Relaxed point defects in ZnGa2TeSe3 (P1)

Each is one defect in a periodic cell, named by the atoms that it adds and removes. Nearby atoms may have rearranged, and its site needn't be the most stable one. Unless it was free, the lattice is the bulk crystal's, which may come from another functional.

Te in place of one Ga atom (Ga13Se21Te8Zn7, charge +2, atomic moments summing to 0.7 μB), relaxed in r2SCAN+rVV10:
49
Lattice="2.8652 8.5034 5.568 8.522 -2.7653 -5.6343 0.1426 5.5865 -11.0829" pbc="T T T"
Ga 8.637 5.669 -13.81
Se 7.199 4.123 -12.61
Se 10.137 7.129 -12.606
Ga 8.725 2.932 -11.173
Ga 8.734 8.49 -11.153
Zn 11.485 11.198 -11.175
Zn 5.833 5.507 -11.101
Se 10.007 9.948 -9.687
Se 4.332 4.264 -9.633
Te 7.402 6.927 -9.576
Te 7.398 1.37 -9.541
Te 1.772 6.712 -9.39
Ga 5.74 2.913 -8.206
Ga 5.932 8.488 -8.125
Se 4.343 1.309 -7.056
Se 1.537 4.309 -7.025
Se 7.205 4.397 -7
Se 4.414 7.005 -6.965
Se 10.032 7.034 -7.042
Se 4.429 12.557 -6.955
Se 7.416 9.96 -6.898
Zn 8.5 2.826 -5.671
Ga 5.809 0.014 -5.624
Zn 2.922 2.726 -5.639
Zn 2.984 8.42 -5.557
Ga 5.829 5.709 -5.496
Zn 8.632 8.317 -5.519
Ga 5.932 11.289 -5.504
Se 1.406 1.415 -4.175
Se 7.112 1.446 -4.167
Te 10.141 4.11 -4.089
Se 1.438 7.174 -4.107
Te 4.437 4.088 -4.003
Se 7.122 7.139 -4.024
Te 4.555 9.741 -3.941
Ga 2.757 -0.061 -2.828
Ga 2.77 5.669 -2.8
Ga 8.543 5.668 -2.735
Ga 2.912 11.317 -2.69
Se 1.071 4.147 -1.786
Se 4.373 1.334 -1.593
Se 7.097 4.161 -1.49
Se 10.057 7.14 -1.513
Se 4.281 7.006 -1.44
Te 2.965 2.969 -0.029
Zn 5.735 5.601 -0.043
Ga 2.954 8.456 -0.017
Te 7.341 6.938 1.525
Se 4.366 4.46 1.729

Zn in place of one Se atom (Ga14Se20Te7Zn8, charge +2), relaxed in r2SCAN+rVV10:
49
Lattice="2.8652 8.5034 5.568 8.522 -2.7653 -5.6343 0.1426 5.5865 -11.0829" pbc="T T T"
Ga 8.645 5.634 -13.86
Se 7.229 4.176 -12.561
Se 10.126 7.032 -12.472
Ga 8.708 2.829 -11.173
Zn 5.811 5.566 -11.098
Ga 8.717 8.534 -11.058
Zn 11.498 11.198 -11.101
Te 7.359 1.242 -9.64
Se 4.355 4.277 -9.596
Se 10.059 9.928 -9.624
Te 1.815 6.817 -9.462
Te 7.094 7.217 -9.549
Ga 5.801 2.829 -8.299
Zn 3.607 10.626 -8.272
Ga 5.397 8.892 -8.231
Se 4.378 1.281 -7.055
Se 7.288 4.307 -7.076
Se 10.024 6.954 -7.109
Se 1.565 4.243 -7.016
Se 4.389 6.956 -6.974
Se 7.298 9.947 -7
Se 4.509 12.596 -6.898
Zn 2.945 2.724 -5.653
Zn 8.501 2.745 -5.663
Zn 8.626 8.392 -5.654
Ga 5.847 0 -5.635
Ga 5.889 5.662 -5.611
Zn 3.008 8.232 -5.451
Ga 6.044 11.264 -5.465
Se 1.439 1.401 -4.175
Te 10.265 4.028 -4.169
Se 7.101 1.45 -4.144
Te 4.54 4.049 -4.055
Se 7.237 7.048 -4.133
Se 1.404 7.06 -4.041
Te 4.597 9.706 -3.98
Ga 2.849 -0.046 -2.879
Ga 2.9 5.614 -2.837
Ga 8.692 5.668 -2.792
Ga 2.971 11.243 -2.67
Se 4.299 1.415 -1.559
Se 7.22 4.149 -1.599
Se 4.351 7.094 -1.551
Se 1.407 4.162 -1.536
Se 10.14 7.125 -1.503
Ga 2.574 2.517 -0.371
Zn 6.065 5.908 -0.445
Ga 3.032 8.492 -0.08
Te 7.378 6.86 1.514

Zn in place of one Se atom (Ga14Se20Te7Zn8, charge +4), loosely relaxed in r2SCAN+rVV10:
49
Lattice="2.8652 8.5034 5.568 8.522 -2.7653 -5.6343 0.1426 5.5865 -11.0829" pbc="T T T"
Ga 8.678 5.772 -13.924
Se 10.121 7.157 -12.566
Se 7.315 4.274 -12.436
Ga 8.62 8.426 -11.16
Ga 8.783 2.771 -11.089
Zn 5.714 5.633 -11.083
Se 10.172 9.748 -9.718
Te 7.307 1.304 -9.582
Se 4.345 4.331 -9.555
Te 1.687 6.859 -9.512
Te 7.439 6.862 -9.451
Ga 5.379 8.06 -8.608
Zn 9.108 11.499 -8.538
Ga 5.695 2.812 -8.206
Se 10.061 6.865 -7.059
Se 4.267 1.275 -7.028
Se 1.598 4.224 -6.956
Se 7.216 4.281 -7.036
Se 4.351 12.571 -6.996
Se 4.282 6.904 -6.887
Ga 5.817 0.077 -5.638
Zn 8.544 2.775 -5.617
Zn 2.916 2.68 -5.515
Ga 5.846 5.587 -5.548
Zn 2.862 8.397 -5.513
Zn 8.952 7.979 -5.275
Ga 5.517 11.721 -5.14
Se 1.353 1.426 -4.089
Se 7.01 1.51 -4.123
Se 7.089 7.087 -4.091
Te 4.473 4.069 -3.964
Te 10.143 4.091 -4.017
Se 1.425 7.071 -4.033
Te 4.601 9.658 -3.962
Ga 2.841 5.633 -2.689
Ga 8.509 5.65 -2.729
Ga 2.738 0.122 -2.622
Ga 3.031 11.171 -2.496
Se 4.303 1.512 -1.454
Se 1.37 4.122 -1.475
Se 7.067 4.118 -1.502
Se 4.371 7.059 -1.459
Se 9.984 7.139 -1.494
Ga 2.812 2.855 -0.057
Zn 5.56 5.411 -0.119
Zn 11.358 5.725 -0.116
Ga 3.025 8.365 0.06
Te 7.046 7.041 1.395
Se 4.1 4.275 1.483

Zn in place of one Se atom (Ga14Se20Te7Zn8, charge -2), relaxed in r2SCAN+rVV10:
49
Lattice="2.8652 8.5034 5.568 8.522 -2.7653 -5.6343 0.1426 5.5865 -11.0829" pbc="T T T"
Ga 8.725 5.693 -13.857
Se 7.253 4.19 -12.623
Se 10.195 7.158 -12.534
Ga 8.699 2.859 -11.21
Zn 5.687 5.535 -11.223
Ga 8.764 8.486 -11.069
Zn 11.243 11.067 -11.134
Se 4.278 4.167 -9.788
Te 7.356 6.812 -9.651
Te 7.387 1.298 -9.605
Te 1.665 6.847 -9.606
Se 9.823 9.929 -9.45
Ga 5.756 2.924 -8.373
Ga 5.861 8.398 -8.247
Se 4.365 1.43 -7.066
Se 1.516 4.305 -7.1
Se 10.029 6.941 -7.05
Se 7.28 4.315 -7.002
Se 4.375 6.926 -6.99
Se 7.307 9.789 -6.954
Zn 4.134 12.707 -6.94
Ga 5.655 11.257 -5.781
Zn 2.91 2.854 -5.713
Ga 5.794 0.135 -5.601
Zn 8.665 2.839 -5.552
Ga 5.875 5.67 -5.557
Zn 8.664 8.352 -5.574
Zn 3 8.372 -5.502
Se 1.469 1.574 -4.272
Se 7.148 1.548 -4.116
Se 1.485 7.035 -4.088
Se 7.172 7.093 -4.077
Te 4.501 4.093 -4.019
Te 10.313 4.213 -3.949
Te 4.558 9.665 -3.886
Ga 2.581 -0.04 -2.725
Ga 2.907 5.659 -2.689
Ga 8.629 5.765 -2.663
Ga 2.896 11.248 -2.712
Se 4.276 1.478 -1.552
Se 7.195 4.195 -1.47
Se 1.502 4.17 -1.394
Se 4.407 7.057 -1.396
Se 10.048 7.274 -1.437
Ga 2.984 2.799 -0.017
Zn 5.802 5.596 0.022
Ga 3.063 8.541 0.001
Se 4.306 4.245 1.468
Te 7.327 7.082 1.518

Zn in place of one Se atom (Ga14Se20Te7Zn8, charge -4), relaxed in r2SCAN+rVV10:
49
Lattice="2.8652 8.5034 5.568 8.522 -2.7653 -5.6343 0.1426 5.5865 -11.0829" pbc="T T T"
Ga 8.691 5.751 -13.893
Se 7.312 4.179 -12.619
Se 10.204 7.11 -12.562
Zn 5.818 5.603 -11.238
Ga 8.722 2.886 -11.116
Ga 8.762 8.441 -11.122
Se 4.32 4.523 -9.679
Se 10.034 9.89 -9.657
Te 1.667 6.847 -9.572
Te 7.348 6.917 -9.635
Te 7.383 1.37 -9.532
Ga 5.75 3.095 -8.416
Ga 5.797 8.627 -8.085
Se 4.363 1.597 -7.249
Zn 7.373 10.094 -7.112
Se 1.521 4.257 -6.972
Se 7.288 4.381 -7.012
Se 4.308 6.876 -6.977
Se 10.091 6.963 -6.971
Se 4.25 12.656 -6.839
Zn 8.674 8.67 -5.801
Zn 2.959 2.74 -5.671
Zn 8.554 2.764 -5.63
Ga 5.872 5.738 -5.567
Ga 6.041 11.336 -5.636
Zn 3.042 8.373 -5.515
Ga 5.249 0.001 -5.393
Se 1.566 1.304 -4.171
Se 7.125 1.482 -4.161
Se 7.22 7.191 -4.196
Te 10.166 4.148 -4.079
Te 4.544 4.077 -4.031
Se 1.541 7.083 -4.03
Te 4.564 9.786 -3.973
Ga 8.568 5.774 -2.769
Ga 2.784 -0.244 -2.706
Ga 2.965 5.641 -2.696
Ga 2.929 11.231 -2.65
Se 4.251 1.393 -1.623
Se 1.444 4.147 -1.524
Se 7.185 4.188 -1.48
Se 4.514 7.013 -1.398
Se 9.861 7.253 -1.417
Ga 2.869 2.743 -0.148
Zn 11.201 5.754 -0.098
Ga 3.072 8.418 -0.022
Zn 5.711 5.423 0.095
Se 4.089 4.114 1.321
Te 7.234 6.351 2.035

Zn in place of one Se atom (Ga14Se20Te7Zn8, charge +1, atomic moments summing to 0.6 μB), relaxed in r2SCAN+rVV10:
49
Lattice="2.8652 8.5034 5.568 8.522 -2.7653 -5.6343 0.1426 5.5865 -11.0829" pbc="T T T"
Ga 8.647 5.584 -13.905
Se 7.215 4.158 -12.578
Se 10.118 7.024 -12.518
Ga 8.693 2.82 -11.198
Zn 5.806 5.583 -11.141
Ga 8.734 8.528 -11.074
Se 10.08 9.934 -9.659
Te 7.363 1.241 -9.63
Se 4.353 4.271 -9.619
Te 1.802 6.866 -9.544
Te 7.126 7.194 -9.547
Zn 3.595 10.557 -8.392
Ga 5.774 2.816 -8.313
Ga 5.432 8.868 -8.226
Se 4.357 1.269 -7.058
Se 7.262 4.279 -7.079
Se 10.037 6.957 -7.101
Se 1.571 4.218 -7.01
Se 4.39 6.941 -6.995
Se 7.318 9.951 -6.983
Se 4.478 12.568 -6.935
Zn 8.528 2.667 -5.751
Ga 5.83 -0.009 -5.633
Zn 2.933 2.699 -5.626
Ga 5.862 5.631 -5.612
Zn 8.635 8.385 -5.64
Zn 2.993 8.23 -5.492
Ga 6.013 11.274 -5.485
Zn 3.008 14.014 -5.495
Se 1.427 1.391 -4.153
Se 7.101 1.444 -4.169
Te 10.223 4.024 -4.188
Se 7.216 7.033 -4.151
Se 1.398 7.053 -4.074
Te 4.506 4.055 -4.034
Te 4.582 9.693 -3.999
Ga 2.862 0.026 -2.772
Ga 2.804 5.57 -2.794
Ga 8.653 5.655 -2.79
Ga 2.97 11.247 -2.683
Se 7.191 4.141 -1.582
Se 4.318 7.07 -1.565
Se 4.305 1.448 -1.484
Se 1.437 4.045 -1.52
Se 10.101 7.121 -1.527
Zn 6.008 5.889 -0.412
Ga 3.042 8.48 -0.068
Ga 3.046 3.013 0.047
Te 7.33 6.893 1.527

Zn in place of one Se atom (Ga14Se20Te7Zn8, charge +3, atomic moments summing to 0.5 μB), loosely relaxed in r2SCAN+rVV10:
49
Lattice="2.8652 8.5034 5.568 8.522 -2.7653 -5.6343 0.1426 5.5865 -11.0829" pbc="T T T"
Ga 8.665 5.752 -13.918
Se 10.101 7.138 -12.553
Se 7.282 4.276 -12.414
Ga 8.626 8.438 -11.151
Ga 8.759 2.765 -11.09
Zn 5.646 5.595 -11.001
Se 10.156 9.781 -9.712
Se 4.212 4.261 -9.598
Te 7.297 1.319 -9.548
Te 1.702 6.846 -9.478
Te 7.42 6.883 -9.451
Ga 5.42 8.138 -8.541
Zn 9.024 11.449 -8.457
Ga 5.66 2.886 -8.25
Se 10.072 6.909 -7.052
Se 4.273 1.31 -7.034
Se 1.589 4.243 -6.964
Se 7.204 4.301 -7.03
Se 4.37 12.578 -6.957
Se 4.287 6.911 -6.893
Ga 5.808 0.089 -5.644
Zn 8.516 2.789 -5.61
Ga 5.98 11.264 -5.63
Zn 2.9 2.697 -5.527
Ga 5.845 5.608 -5.535
Zn 2.874 8.393 -5.479
Zn 8.925 8.032 -5.287
Se 1.356 1.44 -4.083
Se 7.002 1.506 -4.115
Se 7.088 7.104 -4.073
Te 4.464 4.078 -3.964
Te 10.123 4.096 -4.016
Se 1.406 7.064 -4.031
Te 4.596 9.679 -4.013
Ga 2.835 5.644 -2.683
Ga 8.517 5.668 -2.717
Ga 2.697 0.11 -2.586
Ga 3.066 11.177 -2.564
Se 7.067 4.133 -1.493
Se 9.993 7.14 -1.47
Se 4.293 1.503 -1.424
Se 1.378 4.134 -1.447
Se 4.357 7.07 -1.445
Zn 5.565 5.438 -0.108
Ga 2.817 2.853 -0.022
Ga 3.01 8.388 0.071
Te 7.043 7.071 1.405
Se 4.105 4.301 1.497
Zn 2.886 8.472 5.527

Zn in place of one Se atom (Ga14Se20Te7Zn8, charge -1, atomic moments summing to 0.6 μB), relaxed in r2SCAN+rVV10:
49
Lattice="2.8652 8.5034 5.568 8.522 -2.7653 -5.6343 0.1426 5.5865 -11.0829" pbc="T T T"
Ga 8.7 5.655 -13.866
Se 7.244 4.159 -12.628
Se 10.178 7.106 -12.556
Ga 8.699 2.842 -11.209
Zn 5.693 5.517 -11.224
Ga 8.737 8.446 -11.116
Zn 11.334 11.235 -11.077
Se 4.273 4.167 -9.768
Te 7.374 1.292 -9.609
Te 1.745 6.843 -9.577
Te 7.349 6.818 -9.642
Se 9.922 9.893 -9.581
Ga 5.765 2.913 -8.36
Ga 5.848 8.415 -8.249
Se 4.381 1.397 -7.063
Se 1.523 4.298 -7.108
Se 10.007 6.947 -7.061
Se 7.282 4.307 -6.993
Se 4.383 6.927 -6.992
Se 7.279 9.848 -6.972
Zn 4.281 12.716 -6.961
Zn 2.936 2.846 -5.728
Ga 5.641 11.213 -5.664
Ga 5.79 0.115 -5.571
Zn 8.659 2.818 -5.553
Ga 5.874 5.667 -5.557
Zn 8.644 8.387 -5.596
Zn 2.99 8.342 -5.5
Se 1.435 1.613 -4.295
Se 7.146 1.529 -4.109
Se 1.466 7.026 -4.087
Se 7.177 7.097 -4.092
Te 4.499 4.088 -4.024
Te 10.311 4.204 -3.935
Te 4.56 9.61 -3.855
Ga 2.587 0.108 -2.751
Ga 2.895 5.649 -2.699
Ga 8.601 5.741 -2.681
Ga 2.912 11.23 -2.692
Se 4.292 1.506 -1.537
Se 7.165 4.202 -1.465
Se 1.483 4.158 -1.404
Se 4.379 7.054 -1.394
Se 10.039 7.247 -1.45
Ga 2.991 2.847 -0.021
Zn 5.772 5.602 0.029
Ga 3.037 8.538 0.001
Se 4.285 4.271 1.49
Te 7.27 7.096 1.547

Zn in place of one Te atom (Ga14Se21Te6Zn8, charge +2), relaxed in r2SCAN+rVV10:
49
Lattice="2.8652 8.5034 5.568 8.522 -2.7653 -5.6343 0.1426 5.5865 -11.0829" pbc="T T T"
Ga 9.044 5.261 -13.926
Se 7.247 4.128 -12.598
Se 10.146 7.095 -12.608
Ga 8.7 8.44 -11.2
Ga 8.6 2.899 -11.074
Zn 5.872 5.547 -11.137
Se 9.947 9.954 -9.681
Se 4.215 4.397 -9.647
Te 7.24 1.329 -9.533
Te 7.391 6.925 -9.538
Zn 2.344 6.24 -8.369
Ga 5.809 8.547 -8.297
Ga 5.646 2.921 -8.229
Se 4.335 1.31 -6.984
Se 7.22 4.296 -7.016
Se 4.337 7.081 -6.958
Se 9.995 7.073 -7.033
Se 7.247 9.991 -6.981
Se 4.43 12.644 -6.978
Se 1.487 4.285 -6.937
Ga 5.845 0.025 -5.553
Zn 2.918 2.706 -5.569
Zn 8.54 2.729 -5.601
Ga 5.839 5.64 -5.573
Zn 8.56 8.45 -5.574
Ga 5.845 11.34 -5.518
Zn 2.893 8.485 -5.443
Se 7.352 1.215 -4.102
Se 1.344 1.505 -4.119
Te 10.105 4.168 -4.077
Se 7.05 7.153 -4.132
Te 4.483 4.092 -4.017
Se 1.423 7.105 -4.033
Te 4.563 9.779 -3.904
Ga 2.771 0.09 -2.799
Ga 8.466 5.717 -2.791
Ga 2.881 5.705 -2.736
Ga 2.87 11.319 -2.701
Se 10.005 7.168 -1.551
Se 4.337 1.429 -1.47
Se 1.463 4.115 -1.489
Se 7.073 4.2 -1.484
Se 4.335 7.155 -1.447
Zn 11.033 5.363 -0.367
Ga 3.269 3.158 -0.312
Zn 5.714 5.684 -0.05
Ga 2.936 8.517 0.009
Se 4.169 4.369 1.484
Te 7.284 6.992 1.566

Zn in place of one Te atom (Ga14Se21Te6Zn8, charge +4), relaxed in r2SCAN+rVV10:
49
Lattice="2.8652 8.5034 5.568 8.522 -2.7653 -5.6343 0.1426 5.5865 -11.0829" pbc="T T T"
Ga 8.278 6.06 -13.556
Se 7.194 4.16 -12.67
Se 10.103 7.215 -12.613
Zn 5.85 5.634 -11.158
Ga 8.637 2.979 -11.106
Ga 8.669 8.6 -11.118
Se 4.418 4.137 -9.783
Te 7.352 1.27 -9.647
Te 7.414 6.928 -9.562
Se 9.985 10.028 -9.635
Ga 5.8 8.544 -8.385
Ga 5.811 2.758 -8.209
Zn 3.246 5.293 -8.075
Se 4.284 1.295 -7.061
Se 7.239 4.337 -7.083
Se 10.003 7.044 -7.078
Se 7.235 9.95 -7.042
Se 4.407 12.63 -6.996
Se 1.457 4.225 -6.933
Se 4.358 7.081 -6.948
Zn 8.646 2.855 -5.685
Ga 5.727 -0.012 -5.607
Zn 8.573 8.429 -5.638
Ga 5.777 11.236 -5.618
Zn 2.938 2.664 -5.547
Ga 5.898 5.628 -5.547
Zn 2.804 8.458 -5.496
Se 7.087 1.523 -4.278
Se 1.354 1.491 -4.121
Te 10.144 4.206 -4.083
Se 7.078 7.178 -4.147
Te 4.466 4.122 -4.029
Se 1.389 7.153 -4.033
Te 4.532 9.709 -3.977
Ga 2.758 0.052 -2.828
Ga 2.876 5.736 -2.755
Ga 8.502 5.76 -2.802
Ga 2.863 11.258 -2.774
Se 4.3 1.422 -1.499
Se 1.446 4.136 -1.531
Se 7.079 4.241 -1.507
Se 4.357 7.164 -1.477
Se 10.023 7.22 -1.537
Ga 3.281 3.207 -0.38
Zn 11.033 5.381 -0.385
Zn 5.686 5.685 -0.06
Ga 2.968 8.526 -0.027
Se 4.128 4.369 1.467
Te 7.282 6.953 1.565

Zn in place of one Te atom (Ga14Se21Te6Zn8, charge -2), relaxed in r2SCAN+rVV10:
49
Lattice="2.8652 8.5034 5.568 8.522 -2.7653 -5.6343 0.1426 5.5865 -11.0829" pbc="T T T"
Ga 8.909 5.416 -13.845
Se 7.16 4.151 -12.508
Se 10.11 7.193 -12.526
Zn 5.739 5.569 -11.155
Ga 8.632 2.877 -11.14
Ga 8.725 8.488 -11.084
Zn 1.616 6.811 -9.69
Se 4.217 4.309 -9.648
Te 7.332 6.917 -9.55
Se 9.97 9.949 -9.645
Te 7.327 1.274 -9.543
Ga 5.675 2.876 -8.317
Ga 5.784 8.57 -8.285
Se 4.303 7.052 -7.052
Se 4.422 12.524 -7.111
Se 4.345 1.323 -7.009
Se 1.522 4.308 -6.996
Se 7.19 4.287 -7.042
Se 10.056 7.038 -7.031
Se 7.297 9.957 -6.977
Zn 8.563 2.722 -5.652
Ga 5.898 0.057 -5.592
Zn 2.883 2.758 -5.609
Ga 5.778 5.694 -5.644
Zn 8.613 8.432 -5.582
Ga 5.856 11.346 -5.589
Zn 2.907 8.441 -5.539
Zn 3.164 13.9 -5.401
Se 7.102 7.103 -4.165
Se 1.44 1.437 -4.11
Se 7.218 1.394 -4.12
Te 10.125 4.165 -4.085
Se 1.458 7.076 -4.071
Te 4.482 4.119 -4.035
Te 4.545 9.774 -3.972
Ga 2.882 0.038 -2.702
Ga 2.856 5.66 -2.681
Ga 8.537 5.726 -2.732
Ga 2.905 11.348 -2.694
Se 4.391 1.505 -1.545
Se 7.123 4.181 -1.49
Se 4.374 7.141 -1.464
Se 1.544 4.132 -1.398
Se 10.067 7.071 -1.448
Zn 5.75 5.63 -0.06
Ga 3.002 8.492 0.021
Ga 2.932 2.659 0.185
Se 4.297 4.367 1.401
Te 7.328 7.012 1.489

Zn in place of one Te atom (Ga14Se21Te6Zn8, charge -4), relaxed in r2SCAN+rVV10:
49
Lattice="2.8652 8.5034 5.568 8.522 -2.7653 -5.6343 0.1426 5.5865 -11.0829" pbc="T T T"
Ga 8.822 5.545 -14.014
Se 7.164 4.145 -12.558
Se 9.985 7.267 -12.53
Ga 8.632 2.852 -11.194
Zn 5.73 5.512 -11.163
Ga 8.674 8.528 -11.016
Zn 0.576 5.408 -10.653
Se 4.272 4.163 -9.653
Te 7.351 1.224 -9.63
Se 10.03 9.918 -9.587
Te 7.262 6.911 -9.531
Zn 1.895 6.842 -9.364
Ga 5.511 8.46 -8.37
Ga 5.781 2.81 -8.279
Se 3.692 7.033 -7.587
Se 4.353 1.309 -6.986
Se 1.516 4.163 -6.966
Se 7.192 4.257 -7.037
Se 10.033 6.942 -7.015
Se 7.146 9.742 -7.012
Se 4.446 12.541 -7.02
Se 7.45 -1.383 -6.762
Ga 5.766 6.195 -5.809
Zn 8.518 2.778 -5.654
Zn 2.818 8.404 -5.746
Ga 5.915 0.071 -5.565
Ga 5.88 11.247 -5.596
Zn 2.988 2.782 -5.511
Zn 8.57 8.329 -5.541
Se 1.443 7.086 -4.161
Se 1.479 1.405 -4.092
Se 7.082 1.539 -4.095
Te 4.548 4.267 -4.09
Te 4.497 9.644 -4.077
Te 10.186 4.134 -4.04
Se 7.347 7.105 -3.867
Ga 2.867 5.671 -2.76
Ga 2.898 0.002 -2.686
Ga 2.902 11.218 -2.686
Ga 8.813 5.815 -2.566
Se 4.362 1.479 -1.51
Se 7.225 4.28 -1.472
Se 4.362 7.173 -1.493
Se 1.49 4.219 -1.45
Zn 5.756 5.673 -0.125
Ga 2.772 2.711 0.125
Ga 3.017 8.458 0.051
Se 4.269 4.415 1.273
Te 7.339 6.976 1.497

Zn in place of one Te atom (Ga14Se21Te6Zn8, charge +1, atomic moments summing to 0.6 μB), loosely relaxed in r2SCAN+rVV10:
49
Lattice="2.8652 8.5034 5.568 8.522 -2.7653 -5.6343 0.1426 5.5865 -11.0829" pbc="T T T"
Ga 8.882 5.408 -13.84
Se 7.217 4.113 -12.573
Se 10.132 7.114 -12.536
Zn 5.832 5.59 -11.193
Ga 8.677 8.477 -11.152
Ga 8.662 2.884 -11.113
Se 4.283 4.36 -9.67
Se 9.982 9.988 -9.69
Te 7.319 1.291 -9.567
Te 7.37 6.926 -9.531
Zn 2.409 6.664 -8.787
Ga 5.715 2.895 -8.286
Ga 5.801 8.585 -8.274
Se 1.56 4.421 -7.08
Se 10.064 7.094 -7.058
Se 4.343 1.335 -7.032
Se 7.22 4.289 -7.006
Se 4.305 7.089 -6.99
Se 7.284 9.99 -6.972
Se 4.479 12.685 -6.99
Zn 2.897 2.778 -5.661
Ga 5.811 0.037 -5.573
Zn 8.556 2.705 -5.609
Ga 5.788 5.622 -5.587
Zn 8.603 8.437 -5.588
Ga 5.877 11.35 -5.529
Zn 2.873 8.418 -5.407
Se 1.393 1.507 -4.167
Se 7.052 7.141 -4.174
Se 7.247 1.292 -4.088
Te 10.111 4.184 -4.081
Te 4.468 4.052 -4.017
Se 1.444 7.017 -3.974
Te 4.563 9.783 -3.937
Ga 2.858 0.148 -2.786
Ga 8.462 5.723 -2.799
Ga 2.936 11.374 -2.707
Ga 2.84 5.544 -2.602
Se 10.001 7.183 -1.558
Se 4.336 1.526 -1.459
Se 7.079 4.204 -1.49
Se 4.327 7.093 -1.458
Se 1.474 3.988 -1.305
Zn 11.068 5.38 -0.392
Zn 5.664 5.611 -0.026
Ga 2.98 8.505 -0.005
Ga 2.919 2.619 0.231
Se 4.185 4.329 1.482
Te 7.273 6.99 1.53

Zn in place of one Te atom (Ga14Se21Te6Zn8, charge +3, atomic moments summing to 0.5 μB), relaxed in r2SCAN+rVV10:
49
Lattice="2.8652 8.5034 5.568 8.522 -2.7653 -5.6343 0.1426 5.5865 -11.0829" pbc="T T T"
Ga 8.776 5.61 -13.953
Se 7.221 4.168 -12.667
Se 10.124 7.194 -12.619
Zn 5.906 5.646 -11.226
Ga 8.677 8.529 -11.189
Ga 8.601 2.984 -11.123
Se 4.397 4.201 -9.789
Se 9.945 10.005 -9.663
Te 7.33 1.287 -9.63
Te 7.407 6.932 -9.569
Ga 5.807 8.55 -8.379
Ga 5.778 2.799 -8.224
Zn 3.168 5.398 -8.117
Se 4.297 1.307 -7.051
Se 7.223 4.339 -7.067
Se 10 7.068 -7.07
Se 7.226 9.967 -7.027
Se 4.4 12.662 -6.989
Se 1.456 4.228 -6.93
Se 4.361 7.103 -6.934
Ga 5.778 0.049 -5.579
Zn 8.537 2.813 -5.622
Zn 8.561 8.442 -5.622
Ga 5.767 11.264 -5.602
Zn 2.934 2.67 -5.549
Ga 5.874 5.634 -5.544
Zn 2.799 8.498 -5.485
Se 7.117 1.462 -4.156
Se 1.342 1.495 -4.127
Te 10.111 4.204 -4.082
Se 7.066 7.177 -4.141
Te 4.465 4.111 -4.021
Se 1.398 7.132 -4.04
Te 4.538 9.728 -3.95
Ga 2.764 0.081 -2.813
Ga 8.488 5.761 -2.783
Ga 2.85 11.286 -2.782
Ga 2.854 5.71 -2.742
Se 4.275 1.462 -1.468
Se 1.413 4.144 -1.486
Se 7.065 4.248 -1.503
Se 4.332 7.152 -1.47
Se 10.014 7.227 -1.536
Zn 11.026 5.407 -0.358
Ga 3.203 3.182 -0.291
Zn 5.696 5.695 -0.051
Ga 2.943 8.522 -0.02
Se 4.14 4.392 1.487
Te 7.284 6.992 1.561

Zn in place of one Ga atom (Ga13Se21Te7Zn8, charge -1), relaxed in r2SCAN+rVV10:
49
Lattice="2.8652 8.5034 5.568 8.522 -2.7653 -5.6343 0.1426 5.5865 -11.0829" pbc="T T T"
Ga 8.646 5.63 -13.883
Se 7.224 4.137 -12.581
Se 10.109 7.112 -12.602
Ga 8.699 2.853 -11.164
Zn 5.785 5.565 -11.169
Ga 8.736 8.473 -11.134
Se 4.32 4.256 -9.657
Se 10.035 9.923 -9.685
Te 7.343 1.278 -9.591
Te 7.388 6.911 -9.567
Te 1.724 6.861 -9.525
Ga 5.732 2.848 -8.289
Ga 5.778 8.529 -8.3
Se 4.325 1.324 -7.016
Se 1.559 4.23 -6.976
Se 7.208 4.308 -7.026
Se 4.381 6.989 -7.011
Se 10.044 7.008 -7.032
Se 7.28 9.935 -6.993
Se 4.426 12.606 -6.963
Zn 8.573 2.77 -5.651
Ga 5.804 0.039 -5.583
Zn 2.888 2.719 -5.559
Ga 5.821 5.68 -5.573
Zn 2.936 8.373 -5.568
Zn 8.611 8.424 -5.591
Ga 5.894 11.313 -5.545
Zn 3.011 14.023 -5.5
Se 1.427 1.416 -4.078
Se 7.088 1.496 -4.144
Te 10.151 4.147 -4.052
Se 1.459 7.079 -4.088
Se 7.133 7.114 -4.118
Te 4.476 4.11 -4
Te 4.538 9.729 -3.987
Ga 2.876 0.03 -2.691
Ga 2.842 5.663 -2.679
Ga 8.547 5.708 -2.735
Ga 2.929 11.295 -2.672
Se 4.339 1.472 -1.479
Se 7.128 4.191 -1.476
Se 10.034 7.167 -1.487
Se 1.456 4.166 -1.445
Se 4.367 7.115 -1.442
Zn 2.945 2.86 -0.015
Zn 5.682 5.584 -0.009
Ga 3.002 8.481 0.032
Se 4.223 4.326 1.462
Te 7.306 6.962 1.523

Ga in place of one Se atom (Ga15Se20Te7Zn7, charge +1), relaxed in r2SCAN+rVV10:
49
Lattice="2.8652 8.5034 5.568 8.522 -2.7653 -5.6343 0.1426 5.5865 -11.0829" pbc="T T T"
Ga 8.606 5.644 -13.825
Se 7.142 4.1 -12.589
Se 10.149 7.096 -12.638
Ga 8.703 2.878 -11.194
Ga 8.781 8.43 -11.153
Zn 5.739 5.53 -11.106
Zn 11.445 11.252 -11.03
Te 7.458 6.809 -9.653
Te 7.3 1.371 -9.601
Se 9.944 9.9 -9.588
Te 1.712 6.851 -9.463
Se 4.3 4.439 -9.423
Ga 6.029 8.567 -8.443
Ga 5.684 2.877 -8.206
Ga 7.157 10.57 -7.49
Se 10.091 6.921 -7.137
Se 4.307 1.258 -6.972
Se 1.551 4.236 -6.969
Se 7.261 4.274 -7.009
Se 4.568 7.128 -7.042
Se 4.321 12.614 -6.868
Zn 2.887 2.713 -5.559
Zn 8.566 2.75 -5.594
Ga 5.864 5.688 -5.613
Zn 3.049 8.406 -5.601
Ga 5.828 0.011 -5.543
Ga 6.082 11.567 -5.495
Zn 8.991 8.041 -5.35
Se 1.52 7.084 -4.154
Se 1.338 1.44 -4.127
Se 7.046 1.474 -4.093
Se 7.165 7.115 -4.107
Te 4.655 9.819 -4.076
Te 4.499 4.107 -4.041
Te 10.182 4.115 -4.046
Ga 2.644 0.053 -2.653
Ga 2.855 5.641 -2.743
Ga 8.563 5.673 -2.718
Ga 2.997 11.284 -2.711
Se 4.25 1.427 -1.477
Se 1.42 4.128 -1.473
Se 7.151 4.151 -1.479
Se 4.382 7.104 -1.539
Se 10.022 7.14 -1.428
Zn 5.584 5.506 -0.141
Ga 2.865 2.807 -0.037
Ga 3.022 8.406 -0.019
Se 4.188 4.23 1.383
Te 7.076 6.919 1.558
